Relaxed crystal structures

SrCu2In (R-3m), relaxed in r2SCAN:
{"group": "R-3m", "cell": {"a": 4.478, "c": 15.998}, "sites": [["In", "3a", 0, 0, 0], ["Sr", "3b", 0, 0, 0.5], ["Cu", "6c", 0, 0, 0.3106]]}
